Relaxed surfaces of GaAgSe2 (P-4m2)

Miller indices refer to the conventional cell with roughly a = 4.0 Å, c = 6.1 Å. A slab's termination, or an adsorbate's site, needn't be the most stable one. Unless it was free, the lattice is the bulk crystal's, which may come from another functional.

A (001) slab (4 Ag, 4 Ga and 8 Se atoms), relaxed in r2SCAN+rVV10:
16
Lattice="5.5566 0 0 0 5.5566 0 0 0 27.0589" pbc="T T F"
Ag 2.778 0 8.323
Se 4.425 1.647 8.905
Se 1.131 3.91 8.905
Ga 0 0 10.347
Ga 2.778 2.778 10.347
Se 1.41 1.368 11.788
Se 4.147 4.188 11.788
Ag 2.778 0 13.529
Ag 0 2.778 13.529
Se 4.147 1.368 15.271
Se 1.41 4.188 15.271
Ga 0 0 16.712
Ga 2.778 2.778 16.712
Se 1.131 1.647 18.154
Se 4.425 3.91 18.154
Ag 2.778 0 18.736

A (001) slab with Ag2Se6 beyond the crystal's formula (4 Ag, 2 Ga and 10 Se atoms), relaxed in r2SCAN+rVV10:
16
Lattice="5.5566 0 0 0 5.5566 0 0 0 29.9107" pbc="T T F"
Se 5.383 0 8.85
Se 1.211 1.384 10.077
Se 3.998 4.172 10.077
Ag 2.605 0 11.743
Ag 5.383 2.778 11.743
Se 3.991 1.392 13.526
Se 1.219 4.164 13.526
Ga 5.383 0 14.955
Ga 2.605 2.778 14.955
Se 1.219 1.392 16.385
Se 3.991 4.164 16.385
Ag 2.605 0 18.167
Ag 5.383 2.778 18.167
Se 3.998 1.384 19.834
Se 1.211 4.172 19.834
Se 5.383 0 21.06

A (001) slab with Ag2Se4 beyond the crystal's formula (4 Ag, 2 Ga and 8 Se atoms), relaxed in r2SCAN+rVV10:
14
Lattice="5.5566 0 0 0 5.5566 0 0 0 24.2071" pbc="T T F"
Se 1.955 1.955 7.342
Se 3.602 3.602 7.342
Ag 2.778 0 8.864
Ag 0 2.778 8.864
Se 4.17 1.387 10.667
Se 1.387 4.17 10.667
Ga 0 0 12.104
Ga 2.778 2.778 12.104
Se 1.387 1.387 13.54
Se 4.17 4.17 13.54
Ag 2.778 0 15.343
Ag 0 2.778 15.343
Se 3.602 1.955 16.865
Se 1.955 3.602 16.865
